Relaxed structures from a DFT study of interstitial H in amorphous In-Ga oxide (In:Ga = 1:1)

They can include metastable forms and reference structures, such as a clean host or a free molecule. Learned potentials proposed many of the starting structures, and made any amorphous part.

A periodic cell (Ga36HIn36O108, charge +1), relaxed in r2SCAN:
181
Lattice="13.1988 0 0 0 13.1988 0 0 0 13.1988" pbc="T T T"
O 6.38 3.548 0.078
Ga 7.411 12.279 0.108
In 6.972 7.6 0.236
In 4.792 10.065 0.231
In 12.349 9.517 0.298
Ga 5.102 4.812 0.444
Ga 6.065 1.714 0.475
O 8.948 6.851 0.498
Ga 10.432 13.043 0.461
O 0.7 3.823 0.571
O 2.494 6.166 0.588
O 2.924 9.075 0.682
O 1.291 11.794 0.998
In 8.902 3.099 1.301
O 6.517 9.306 1.329
O 11.523 11.718 1.27
O 12.795 1.175 1.373
O 5.79 6.184 1.533
O 10.591 9.146 1.534
O 10.936 3.599 1.645
O 3.889 11.31 1.554
O 4.841 0.973 1.67
O 3.931 3.978 1.738
O 9.914 1.063 1.777
In 12.661 4.863 1.838
O 11.941 6.789 1.763
Ga 10.157 7.361 1.763
Ga 13.086 12.611 1.816
Ga 2.237 10.338 1.882
O 7.148 12.248 1.933
O 0.407 9.296 1.991
O 7.268 2.05 2.119
Ga 11.573 2.076 2.493
Ga 4.052 2.308 2.609
In 2.986 5.741 2.581
Ga 0.015 7.712 2.849
In 5.183 12.276 2.816
O 8.206 4.401 2.862
In 10.319 10.637 2.899
O 0.994 6.154 3.097
Ga 6.836 9.438 3.113
In 8.283 0.429 3.244
O 12.946 3.409 3.339
O 2.479 1.658 3.357
Ga 5.847 6.396 3.408
O 9.722 6.972 3.484
O 4.147 7.128 3.607
O 12.981 12.523 3.61
Ga 6.903 3.225 3.665
O 2.322 10.194 3.723
Ga 1.42 3.019 3.944
O 6.968 7.75 3.862
O 5.423 10.297 3.853
O 5.169 2.611 4.042
Ga 9.243 5.292 4.043
O 8.519 9.888 3.955
O 9.875 12.328 4.002
O 2.605 4.396 4.216
H 12.017 9.146 4.174
O 11.266 1.573 4.254
O 11.785 10.076 4.39
O 8.088 2.09 4.609
O 6.115 4.935 4.555
O 4.435 13.028 4.551
O 12.898 7.8 4.657
In 3.936 9.046 4.674
In 0.638 10.959 4.701
O 7.128 12.587 4.711
Ga 11.479 13.011 4.695
O 10.548 4.49 5.012
In 8.722 7.971 5.113
In 2.754 0.749 5.332
In 12.11 3.135 5.426
In 1.23 6.341 5.436
In 4.285 3.858 5.5
O 0.888 2.294 5.606
O 8.464 5.944 5.695
In 8.092 11.081 5.743
O 2.507 8.016 5.758
O 1.713 12.332 5.858
Ga 5.701 12.972 5.896
O 12.127 12.29 6.184
O 13.191 4.791 6.331
Ga 7.792 1.963 6.418
Ga 6.873 5.327 6.511
O 10.243 8.281 6.477
In 12.188 8.795 6.467
O 5.533 6.839 6.623
O 4.872 9.575 6.624
O 6.089 1.396 6.702
O 3.336 2.267 6.654
Ga 9.756 4.414 6.699
O 2.85 5.178 6.672
O 7.71 9.039 6.747
O 0.689 10.051 6.657
O 8.092 3.701 6.876
O 5.473 4.262 7.146
O 10.961 2.992 7.191
O 6.549 11.704 7.19
O 4.159 12.722 7.19
In 1.634 3.456 7.313
O 0.369 7.379 7.302
Ga 6.072 8.412 7.41
Ga 1.938 8.732 7.399
O 9.42 11.356 7.362
Ga 1.532 11.599 7.489
O 8.807 0.942 7.574
Ga 4.068 6.201 7.618
Ga 4.711 11.04 7.763
O 10.317 5.468 8.132
In 12.366 5.833 8.076
O 2.857 10.427 8.063
In 11.483 11.918 8.066
In 9.405 9.319 8.164
In 4.634 1.273 8.259
O 11.585 9.793 8.347
Ga 10.196 1.873 8.399
O 7.226 5.638 8.425
O 3.048 7.57 8.409
In 7.92 12.463 8.671
O 0.929 4.872 8.877
O 0.655 12.329 8.88
O 11.383 0.6 9.007
O 1.086 2.235 9.024
Ga 5.824 4.282 9.004
Ga 8.817 6.108 9.091
O 4.395 3.036 9.243
O 5.975 8.26 9.261
O 4.534 5.616 9.352
O 1.178 9.066 9.473
O 6.289 0.402 9.649
O 9.383 7.78 9.558
In 1.575 6.879 9.724
O 8.248 10.541 9.676
O 4.927 10.841 9.682
Ga 1.431 0.568 9.783
O 3.296 0.548 9.885
O 9.537 2.637 9.928
O 12.592 7.033 9.933
In 2.994 9.835 10.169
Ga 0.749 3.646 10.269
In 12.506 9.578 10.251
O 6.747 3.474 10.44
O 11.118 11.44 10.383
O 8.936 13.127 10.449
In 6.598 9.711 10.645
Ga 10.773 0.064 10.662
In 7.75 1.627 10.798
In 4.97 6.999 10.755
O 8.846 5.479 10.853
In 4.784 12.656 11.003
O 12.365 3.195 11.127
In 3.906 2.651 11.168
O 2.956 7.802 11.191
In 10.442 3.986 11.256
O 1.107 5.46 11.386
In 9.516 10.503 11.427
O 0.916 0.289 11.604
O 1.862 2.924 11.625
Ga 12.746 6.455 11.711
In 9.664 7.329 11.699
O 3.101 11.278 11.71
Ga 7.421 4.5 11.828
O 11.056 8.999 11.783
O 8.166 8.898 11.952
O 0.208 10.515 11.962
O 6.331 6.005 12.105
O 5.419 8.605 12.063
O 4.911 1.219 12.181
O 3.905 4.53 12.216
O 11.164 5.78 12.183
O 6.138 11.401 12.245
O 11.237 0.76 12.285
Ga 1.418 11.838 12.31
O 8.861 3.429 12.491
In 0.031 1.981 12.655
O 0.319 7.822 12.667
O 7.494 0.864 12.802
Ga 2.092 4.59 12.77
Ga 2.153 7.752 12.921
O 9.182 11.768 13.082

A periodic cell (Ga36HIn36O108, charge +1), relaxed in HSE06:
181
Lattice="13.1988 0 0 0 13.1988 0 0 0 13.1988" pbc="T T T"
O 6.362 3.541 0.064
Ga 7.401 12.291 0.098
In 6.986 7.587 0.225
In 12.36 9.499 0.287
In 4.823 10.04 0.25
Ga 6.053 1.717 0.47
Ga 5.098 4.801 0.461
O 8.966 6.884 0.485
Ga 10.433 13.036 0.462
O 0.693 3.827 0.565
O 2.482 6.168 0.604
O 2.937 9.081 0.657
O 1.29 11.792 0.995
In 8.919 3.086 1.322
O 6.533 9.279 1.331
O 11.519 11.719 1.274
O 12.794 1.17 1.361
O 5.814 6.173 1.528
O 3.898 11.3 1.534
O 10.631 9.135 1.551
O 4.835 0.993 1.68
O 10.946 3.591 1.67
O 9.914 1.063 1.77
O 3.939 3.987 1.764
O 11.95 6.755 1.779
Ga 10.173 7.354 1.762
Ga 13.083 12.607 1.81
In 12.671 4.839 1.857
Ga 2.242 10.332 1.862
O 7.123 12.266 1.924
O 0.427 9.262 1.963
O 7.278 2.045 2.116
Ga 11.583 2.066 2.496
Ga 4.052 2.318 2.633
In 2.98 5.735 2.596
Ga 0.017 7.7 2.845
In 5.163 12.278 2.797
O 8.222 4.375 2.883
In 10.345 10.619 2.911
O 1.003 6.153 3.134
Ga 6.838 9.429 3.116
In 8.279 0.408 3.243
O 12.969 3.399 3.349
O 2.498 1.652 3.408
Ga 5.852 6.393 3.403
O 9.705 6.965 3.473
O 4.153 7.128 3.586
O 12.995 12.524 3.603
Ga 6.914 3.207 3.669
O 2.324 10.198 3.704
O 5.411 10.282 3.827
O 6.965 7.749 3.871
O 9.902 12.332 3.946
Ga 1.43 3.01 3.986
O 8.521 9.886 3.961
O 5.179 2.621 4.054
Ga 9.243 5.291 4.052
O 2.631 4.375 4.214
H 12.074 9.157 4.186
O 11.291 1.573 4.255
O 11.831 10.09 4.372
O 8.076 2.053 4.609
O 6.118 4.939 4.556
O 12.883 7.819 4.646
O 4.468 13.015 4.551
In 3.93 9.039 4.658
In 0.665 10.977 4.693
O 7.164 12.565 4.737
Ga 11.487 13.008 4.676
O 10.545 4.487 5.019
In 8.721 7.967 5.107
In 2.802 0.728 5.355
In 12.106 3.142 5.434
In 1.201 6.36 5.443
In 4.288 3.855 5.508
O 0.872 2.323 5.642
O 8.464 5.953 5.694
O 2.495 8.019 5.738
In 8.062 11.038 5.766
O 1.706 12.35 5.869
Ga 5.726 12.961 5.902
O 12.1 12.296 6.181
O 13.179 4.816 6.332
Ga 7.794 1.955 6.419
O 10.234 8.358 6.448
Ga 6.869 5.327 6.504
In 12.183 8.819 6.462
O 5.522 6.833 6.644
O 4.863 9.577 6.616
O 0.69 10.056 6.64
O 6.097 1.379 6.716
O 3.335 2.265 6.658
Ga 9.757 4.409 6.701
O 2.843 5.166 6.674
O 7.699 9.027 6.749
O 8.09 3.701 6.839
O 5.467 4.27 7.149
O 10.945 2.981 7.19
O 6.539 11.692 7.205
O 4.165 12.724 7.184
In 1.631 3.462 7.318
O 0.346 7.403 7.287
Ga 6.055 8.412 7.409
Ga 1.936 8.728 7.382
O 9.389 11.351 7.367
Ga 1.514 11.595 7.49
O 8.791 0.952 7.601
Ga 4.061 6.178 7.627
Ga 4.694 11.037 7.763
In 11.429 11.926 8.039
O 10.328 5.481 8.111
In 12.377 5.84 8.076
O 2.841 10.416 8.057
In 9.397 9.321 8.166
In 4.638 1.27 8.264
O 11.577 9.819 8.344
Ga 10.189 1.875 8.415
O 7.243 5.621 8.415
O 3.013 7.545 8.394
In 7.903 12.46 8.676
O 0.922 4.871 8.878
O 0.674 12.338 8.887
O 11.36 0.579 9.003
O 1.09 2.244 9.029
Ga 5.841 4.286 9.008
Ga 8.829 6.1 9.085
O 4.441 3.02 9.27
O 5.964 8.273 9.261
O 4.553 5.62 9.36
O 9.38 7.779 9.539
O 1.163 9.076 9.5
O 6.277 0.389 9.655
In 1.568 6.896 9.735
O 8.237 10.543 9.685
O 4.905 10.837 9.682
Ga 1.439 0.577 9.783
O 3.3 0.557 9.877
O 12.605 7.014 9.916
O 9.554 2.629 9.958
In 12.498 9.634 10.249
In 2.974 9.849 10.168
Ga 0.74 3.65 10.27
O 6.789 3.479 10.433
O 11.085 11.434 10.386
O 8.92 13.139 10.432
In 6.589 9.718 10.641
Ga 10.752 0.056 10.663
In 4.981 7.011 10.749
In 7.732 1.62 10.78
O 8.857 5.483 10.845
In 4.765 12.657 11.006
O 12.364 3.209 11.147
In 3.896 2.653 11.176
O 2.968 7.808 11.182
In 10.438 3.99 11.278
O 1.113 5.472 11.384
In 9.506 10.491 11.435
O 0.921 0.307 11.606
O 1.859 2.936 11.619
Ga 12.749 6.464 11.696
In 9.667 7.332 11.682
O 3.066 11.3 11.675
Ga 7.426 4.502 11.835
O 11.059 8.999 11.771
O 8.167 8.893 11.932
O 0.176 10.544 11.971
O 6.339 6.01 12.093
O 5.434 8.605 12.062
O 4.882 1.214 12.184
O 3.896 4.514 12.243
O 11.165 5.798 12.154
O 6.122 11.401 12.25
O 11.234 0.739 12.279
Ga 1.404 11.853 12.307
O 8.873 3.485 12.537
O 0.331 7.826 12.647
In 0.032 1.985 12.652
O 7.468 0.87 12.78
Ga 2.084 4.598 12.771
Ga 2.163 7.747 12.915
O 9.169 11.779 13.066

A periodic cell (Ga36HIn36O108, charge +1), relaxed in r2SCAN:
181
Lattice="13.1988 0 0 0 13.1988 0 0 0 13.1988" pbc="T T T"
O 6.319 3.506 0.104
Ga 7.463 12.252 0.111
In 12.357 9.66 0.173
In 4.834 10.058 0.249
In 7.001 7.564 0.255
O 0.649 3.796 0.432
Ga 10.506 12.966 0.373
Ga 6.021 1.661 0.499
Ga 5.071 4.774 0.527
O 9.018 6.917 0.612
O 2.301 6.17 0.663
O 2.989 9.03 0.681
O 11.821 11.722 0.832
O 1.537 11.869 1.059
O 10.911 3.487 1.223
O 12.92 1.166 1.297
In 8.874 2.902 1.251
In 12.383 4.96 1.262
O 6.559 9.264 1.362
O 5.81 6.162 1.538
O 9.839 0.972 1.615
O 4.769 0.948 1.709
Ga 13.182 12.587 1.712
O 3.881 4.056 1.828
O 10.732 9.245 1.843
O 0.519 9.405 1.801
O 4.034 11.108 1.797
O 11.995 6.856 1.877
Ga 10.202 7.483 1.888
Ga 2.295 10.27 1.925
O 7.128 12.218 1.918
O 7.212 1.957 2.136
Ga 11.77 2.245 2.284
Ga 3.988 2.34 2.582
In 2.853 5.908 2.642
O 8.266 4.255 2.86
Ga 13.127 8.004 2.858
In 5.259 12.318 2.891
O 12.884 3.676 3.026
Ga 7.001 9.348 3.095
In 8.37 0.318 3.178
O 2.376 1.775 3.286
Ga 5.875 6.324 3.406
O 12.979 12.359 3.502
O 1.126 6.796 3.556
O 9.789 6.872 3.574
In 10.654 10.3 3.617
Ga 6.905 3.124 3.666
O 4.214 7.141 3.653
O 9.979 12.263 3.708
Ga 1.23 3.144 3.781
O 2.375 10.027 3.805
O 11.296 1.606 3.876
O 7.032 7.652 3.854
O 5.118 2.533 4.044
Ga 9.3 5.16 4.04
O 8.598 9.758 4.121
O 5.76 10.267 4.094
O 2.437 4.498 4.194
O 12.473 9.023 4.266
O 6.096 4.847 4.546
Ga 11.477 13.04 4.482
O 8.043 1.965 4.629
O 4.244 12.897 4.626
In 4.151 9.035 4.69
In 0.628 10.858 4.706
O 7.029 12.588 4.652
H 1.875 8.455 5.033
O 10.497 4.262 5.071
In 2.505 0.766 5.184
In 8.728 7.834 5.211
O 0.799 2.286 5.415
In 4.232 3.77 5.479
In 1.291 6.06 5.534
O 11.642 11.076 5.468
In 11.901 2.694 5.571
O 8.448 5.818 5.693
O 2.454 8.066 5.712
In 7.578 10.828 5.714
Ga 5.625 13.035 5.809
O 1.375 12.449 5.902
O 11.551 0.541 6.167
O 13.127 4.608 6.338
Ga 7.731 1.886 6.433
Ga 6.84 5.251 6.509
O 10.249 8.314 6.531
In 12.131 9.05 6.463
O 3.23 2.175 6.598
O 5.467 6.769 6.622
O 5.963 1.382 6.707
Ga 9.68 4.364 6.743
O 2.845 5.045 6.655
O 4.9 9.516 6.66
O 0.808 10.068 6.709
O 7.634 8.898 6.828
O 8.003 3.624 6.903
O 0.201 7.357 6.992
O 5.382 4.268 7.163
O 9.084 11.314 7.202
O 6.295 11.796 7.171
In 1.521 3.32 7.266
In 11.072 12.113 7.32
O 10.933 3.063 7.394
O 3.73 12.568 7.396
Ga 6.009 8.278 7.502
Ga 1.825 8.706 7.52
Ga 1.886 11.702 7.497
O 8.728 0.911 7.626
Ga 4.073 6.015 7.659
Ga 4.671 10.969 7.847
O 10.238 5.55 8.049
In 12.317 5.755 7.977
In 9.382 9.347 8.195
O 2.907 10.239 8.168
In 4.503 1.194 8.261
O 2.897 7.36 8.276
O 11.496 10.198 8.265
Ga 10.191 1.78 8.43
O 7.222 5.606 8.437
In 7.835 12.42 8.68
O 0.973 4.795 8.805
O 11.282 0.356 8.915
O 1.051 2.115 8.997
Ga 5.844 4.236 9.021
O 0.934 12.12 9.046
Ga 8.818 6.124 9.12
O 4.418 2.987 9.227
O 5.88 8.195 9.329
O 4.533 5.557 9.415
O 1.093 8.98 9.407
O 6.255 0.389 9.632
O 9.346 7.803 9.601
In 1.529 6.8 9.733
O 8.249 10.509 9.699
O 4.961 10.817 9.731
O 12.535 6.79 9.818
Ga 1.489 0.522 9.851
In 12.823 10.454 9.922
O 3.334 0.568 9.983
O 9.561 2.552 9.97
Ga 0.766 3.617 10.207
In 2.911 9.821 10.288
O 8.89 13.066 10.429
O 6.749 3.447 10.457
Ga 10.728 13.19 10.63
In 6.591 9.653 10.675
In 7.776 1.599 10.81
In 4.927 6.938 10.842
O 11.201 11.424 10.822
O 8.956 5.451 10.883
O 12.376 3.165 11.026
In 4.854 12.641 11.037
In 3.944 2.666 11.172
O 2.911 7.795 11.185
In 10.463 3.89 11.33
O 1.098 5.473 11.364
O 1.898 2.935 11.543
In 9.534 10.373 11.494
O 0.967 0.256 11.645
Ga 12.705 6.513 11.628
Ga 7.409 4.465 11.85
In 9.684 7.279 11.78
O 0.556 10.468 11.836
O 3.263 11.265 11.808
O 8.122 8.814 11.965
O 10.997 8.898 11.964
O 6.399 5.993 12.1
O 5.407 8.552 12.113
O 11.185 0.848 12.197
O 4.861 1.207 12.23
O 3.896 4.588 12.261
O 6.177 11.359 12.27
O 11.312 5.646 12.406
Ga 1.591 11.87 12.401
O 8.793 3.367 12.462
In 13.193 1.94 12.558
O 0.273 7.827 12.644
Ga 2.064 4.598 12.736
O 7.442 0.837 12.792
Ga 2.081 7.779 12.94
O 9.196 11.731 13.053

A periodic cell (Ga36HIn36O108, charge +1), relaxed in HSE06:
181
Lattice="13.1988 0 0 0 13.1988 0 0 0 13.1988" pbc="T T T"
O 6.277 3.504 0.082
Ga 7.438 12.263 0.09
In 12.357 9.657 0.171
In 7.005 7.55 0.255
In 4.854 10.031 0.265
O 0.611 3.795 0.394
Ga 10.476 12.947 0.371
Ga 6.007 1.667 0.492
Ga 5.042 4.763 0.55
O 9.02 6.939 0.622
O 2.294 6.166 0.675
O 2.995 9.027 0.665
O 11.794 11.711 0.832
O 1.508 11.851 1.03
In 12.367 4.974 1.216
O 12.94 1.155 1.275
In 8.921 2.874 1.294
O 10.949 3.459 1.267
O 6.559 9.236 1.368
O 5.819 6.146 1.539
O 9.755 0.913 1.6
O 4.756 0.977 1.716
O 4.009 11.127 1.743
Ga 13.162 12.573 1.695
O 0.519 9.38 1.782
O 3.867 4.07 1.862
O 11.992 6.843 1.894
Ga 10.204 7.483 1.905
O 10.74 9.237 1.882
Ga 2.283 10.265 1.897
O 7.077 12.237 1.894
O 7.205 1.977 2.123
Ga 11.919 2.301 2.31
Ga 3.99 2.356 2.611
In 2.839 5.922 2.657
O 8.305 4.224 2.894
Ga 13.125 8.002 2.865
In 5.213 12.316 2.86
O 12.973 3.722 3.008
Ga 6.982 9.342 3.108
In 8.336 0.29 3.162
O 2.391 1.801 3.348
Ga 5.874 6.327 3.409
O 12.959 12.329 3.481
O 1.13 6.809 3.581
O 9.783 6.862 3.583
O 4.215 7.152 3.639
In 10.646 10.305 3.628
Ga 6.917 3.118 3.667
O 9.967 12.261 3.708
O 2.369 10.038 3.78
O 11.37 1.61 3.852
Ga 1.262 3.177 3.853
O 7.029 7.654 3.866
O 5.707 10.266 4.042
O 5.124 2.567 4.059
Ga 9.32 5.15 4.068
O 8.584 9.757 4.127
O 2.466 4.53 4.231
O 12.49 9.037 4.266
Ga 11.47 13.04 4.452
O 8.021 1.924 4.624
O 6.112 4.861 4.554
O 4.271 12.918 4.614
In 4.132 9.046 4.673
In 0.633 10.864 4.693
O 7.053 12.547 4.66
H 1.863 8.459 5.042
O 10.518 4.243 5.091
In 2.541 0.774 5.213
In 8.729 7.831 5.211
O 0.789 2.312 5.459
In 4.25 3.787 5.502
O 11.634 11.074 5.461
In 11.889 2.651 5.603
In 1.307 6.077 5.555
O 8.469 5.823 5.708
O 2.454 8.083 5.712
In 7.622 10.831 5.733
Ga 5.651 13.015 5.797
O 1.404 12.449 5.875
O 11.527 0.524 6.141
Ga 7.729 1.879 6.43
O 13.147 4.645 6.359
In 12.133 9.067 6.448
Ga 6.858 5.246 6.518
O 10.248 8.351 6.513
O 3.231 2.195 6.609
O 4.902 9.517 6.641
O 5.968 1.356 6.709
O 2.858 5.053 6.681
O 5.482 6.76 6.654
O 0.813 10.081 6.693
Ga 9.7 4.354 6.758
O 7.642 8.906 6.825
O 8.021 3.617 6.873
O 0.204 7.387 6.991
O 5.405 4.26 7.175
O 9.091 11.316 7.223
O 6.304 11.78 7.166
In 1.522 3.345 7.279
In 11.069 12.111 7.309
O 10.918 3.03 7.408
O 3.737 12.572 7.385
Ga 6.014 8.291 7.49
Ga 1.816 8.714 7.521
Ga 1.887 11.702 7.479
O 8.703 0.913 7.644
Ga 4.083 6.023 7.68
Ga 4.672 10.97 7.832
In 12.339 5.787 7.98
O 10.27 5.541 8.053
O 2.909 10.243 8.149
In 9.395 9.348 8.198
O 11.511 10.206 8.246
In 4.514 1.195 8.259
O 2.885 7.359 8.28
O 7.258 5.586 8.439
Ga 10.164 1.768 8.459
In 7.826 12.407 8.684
O 0.966 4.802 8.822
O 11.253 0.337 8.911
O 1.041 2.126 8.988
Ga 5.869 4.238 9.034
O 0.928 12.136 9.015
Ga 8.847 6.122 9.122
O 4.473 2.966 9.262
O 5.883 8.209 9.319
O 4.56 5.56 9.425
O 1.109 9.004 9.411
O 6.24 0.364 9.632
O 9.366 7.805 9.589
In 1.539 6.811 9.745
O 8.244 10.499 9.702
O 4.954 10.81 9.718
Ga 1.487 0.531 9.83
O 12.562 6.811 9.816
In 12.829 10.475 9.899
O 3.328 0.574 9.959
O 9.55 2.533 10.008
Ga 0.742 3.613 10.205
In 2.937 9.812 10.259
O 8.87 13.069 10.411
O 6.799 3.452 10.458
Ga 10.704 13.155 10.627
In 6.587 9.658 10.671
In 7.742 1.579 10.785
In 4.957 6.953 10.829
O 11.162 11.385 10.778
O 8.985 5.46 10.881
O 12.353 3.169 11.03
In 4.824 12.636 11.031
In 3.918 2.654 11.181
O 2.93 7.797 11.177
In 10.443 3.892 11.34
O 1.101 5.491 11.367
O 1.881 2.938 11.527
In 9.525 10.342 11.503
O 0.961 0.264 11.62
Ga 12.709 6.528 11.622
O 3.216 11.271 11.748
In 9.672 7.271 11.792
O 0.487 10.497 11.83
Ga 7.397 4.452 11.886
O 8.11 8.795 11.949
O 10.97 8.879 12.016
O 6.411 6.002 12.088
O 5.414 8.556 12.105
O 11.181 0.802 12.191
O 4.832 1.193 12.227
O 3.871 4.554 12.29
O 6.147 11.356 12.267
O 11.33 5.648 12.406
Ga 1.564 11.869 12.373
In 13.172 1.925 12.535
O 8.814 3.444 12.542
O 0.287 7.837 12.629
Ga 2.043 4.597 12.734
O 7.408 0.842 12.761
Ga 2.09 7.768 12.934
O 9.162 11.724 13.023

A periodic cell (Ga36HIn36O108, charge +1), relaxed in r2SCAN:
181
Lattice="13.1988 0 0 0 13.1988 0 0 0 13.1988" pbc="T T T"
O 6.38 3.54 0.086
Ga 7.429 12.28 0.086
In 6.969 7.583 0.235
In 4.825 10.058 0.235
In 12.356 9.531 0.321
Ga 5.091 4.807 0.433
Ga 6.059 1.702 0.457
O 2.603 6.168 0.526
O 8.941 6.844 0.511
Ga 10.463 12.989 0.483
O 0.72 3.829 0.566
O 2.93 9.085 0.67
O 1.31 11.799 0.996
In 8.929 3.032 1.261
O 6.531 9.28 1.346
O 11.569 11.693 1.298
O 12.831 1.186 1.373
O 5.809 6.163 1.538
O 3.924 11.321 1.534
O 10.954 3.596 1.598
O 10.588 9.162 1.565
O 4.845 0.975 1.669
O 3.928 3.994 1.749
O 9.928 1.042 1.758
In 12.681 4.886 1.817
O 11.901 6.792 1.765
Ga 10.142 7.383 1.766
Ga 13.112 12.623 1.834
Ga 2.274 10.354 1.862
O 7.153 12.242 1.908
O 7.283 2.02 2.104
O 0.372 9.329 2.065
Ga 11.604 2.098 2.469
Ga 4.05 2.314 2.588
In 2.981 5.779 2.551
In 5.211 12.267 2.821
O 8.235 4.331 2.858
Ga 13.132 7.734 2.899
O 0.987 6.181 2.962
Ga 6.879 9.42 3.126
In 10.51 10.534 3.08
In 8.318 0.384 3.218
O 2.475 1.71 3.354
O 12.924 3.445 3.371
Ga 5.852 6.388 3.405
O 9.721 6.98 3.503
Ga 6.914 3.165 3.65
O 4.163 7.123 3.61
O 13.016 12.565 3.634
O 2.403 10.192 3.692
Ga 1.416 3.075 3.929
O 7.002 7.719 3.875
O 5.46 10.278 3.858
O 5.165 2.624 4.028
Ga 9.124 5.346 4.007
O 8.558 9.863 3.998
O 9.885 12.298 4.007
O 11.227 1.583 4.196
O 2.574 4.472 4.235
O 4.412 13.028 4.533
O 8.112 2.047 4.59
O 6.154 4.931 4.557
O 11.866 10.241 4.639
In 0.687 10.891 4.608
O 12.806 7.527 4.683
In 3.966 9.027 4.685
O 7.106 12.578 4.678
Ga 11.477 12.996 4.697
O 10.66 4.654 4.976
H 11.295 5.397 5.016
In 8.735 7.986 5.161
In 2.72 0.744 5.31
In 1.239 6.296 5.444
In 12.143 2.932 5.505
In 4.273 3.849 5.491
O 0.943 2.304 5.6
O 8.503 5.911 5.711
O 2.476 8.024 5.725
In 8.103 11.103 5.734
O 1.649 12.335 5.816
Ga 5.682 12.964 5.876
O 13.104 4.752 6.33
In 12.163 8.829 6.254
Ga 7.795 1.921 6.394
O 12 12.993 6.379
Ga 6.848 5.311 6.487
O 10.264 8.151 6.539
O 3.34 2.257 6.64
O 5.539 6.838 6.619
O 4.893 9.56 6.624
O 0.692 10.066 6.633
O 6.079 1.392 6.671
O 2.835 5.172 6.69
O 8.062 3.687 6.773
Ga 9.702 4.443 6.761
O 7.73 9.035 6.776
O 10.838 2.972 7.109
O 5.445 4.269 7.142
O 6.548 11.709 7.174
O 4.146 12.711 7.172
In 1.651 3.455 7.337
O 0.352 7.405 7.273
O 9.435 11.351 7.341
Ga 6.09 8.405 7.422
Ga 1.886 8.725 7.381
Ga 1.544 11.594 7.452
O 8.778 0.928 7.588
Ga 4.066 6.206 7.616
Ga 4.712 11.031 7.751
O 2.864 10.425 8.043
In 11.522 11.959 8.035
In 12.356 5.904 8.074
In 4.635 1.262 8.242
O 10.313 5.453 8.174
In 9.463 9.326 8.159
O 11.612 9.838 8.285
Ga 10.194 1.829 8.393
O 7.247 5.603 8.393
O 3.034 7.573 8.383
In 7.92 12.441 8.672
O 0.904 4.886 8.869
O 0.668 12.32 8.855
O 1.07 2.239 9.016
Ga 5.805 4.273 9.002
O 11.4 0.625 9.069
Ga 8.796 6.135 9.113
O 4.378 3.028 9.225
O 4.536 5.622 9.347
O 5.994 8.236 9.27
O 1.176 9.073 9.46
O 6.283 0.396 9.635
O 9.401 7.79 9.569
In 1.575 6.889 9.717
O 8.26 10.532 9.673
O 4.936 10.83 9.669
Ga 1.42 0.562 9.766
O 3.29 0.554 9.875
O 9.507 2.685 9.864
O 12.596 7.067 9.944
In 2.985 9.848 10.147
In 12.499 9.596 10.219
Ga 0.723 3.656 10.262
O 6.729 3.472 10.434
O 11.117 11.422 10.385
O 8.94 13.142 10.434
In 6.608 9.704 10.641
Ga 10.775 0.04 10.689
In 7.753 1.635 10.773
In 4.96 7 10.761
O 8.813 5.495 10.868
In 4.786 12.644 10.992
In 3.876 2.607 11.144
O 12.347 3.196 11.124
In 10.426 3.993 11.222
O 2.956 7.816 11.175
O 1.105 5.47 11.38
In 9.524 10.477 11.429
O 0.913 0.282 11.588
O 1.838 2.92 11.604
Ga 12.75 6.476 11.719
In 9.673 7.326 11.714
O 3.099 11.284 11.69
Ga 7.402 4.487 11.832
O 11.072 8.99 11.796
O 8.167 8.882 11.954
O 0.219 10.497 11.96
O 6.301 5.987 12.116
O 5.428 8.597 12.068
O 4.898 1.199 12.176
O 3.909 4.47 12.2
O 11.164 5.779 12.154
O 6.155 11.389 12.229
O 11.252 0.73 12.308
Ga 1.417 11.835 12.3
O 8.855 3.409 12.459
In 0.024 1.976 12.642
Ga 2.104 4.586 12.75
O 0.327 7.807 12.721
O 7.489 0.865 12.779
Ga 2.166 7.755 12.912
O 9.196 11.767 13.054
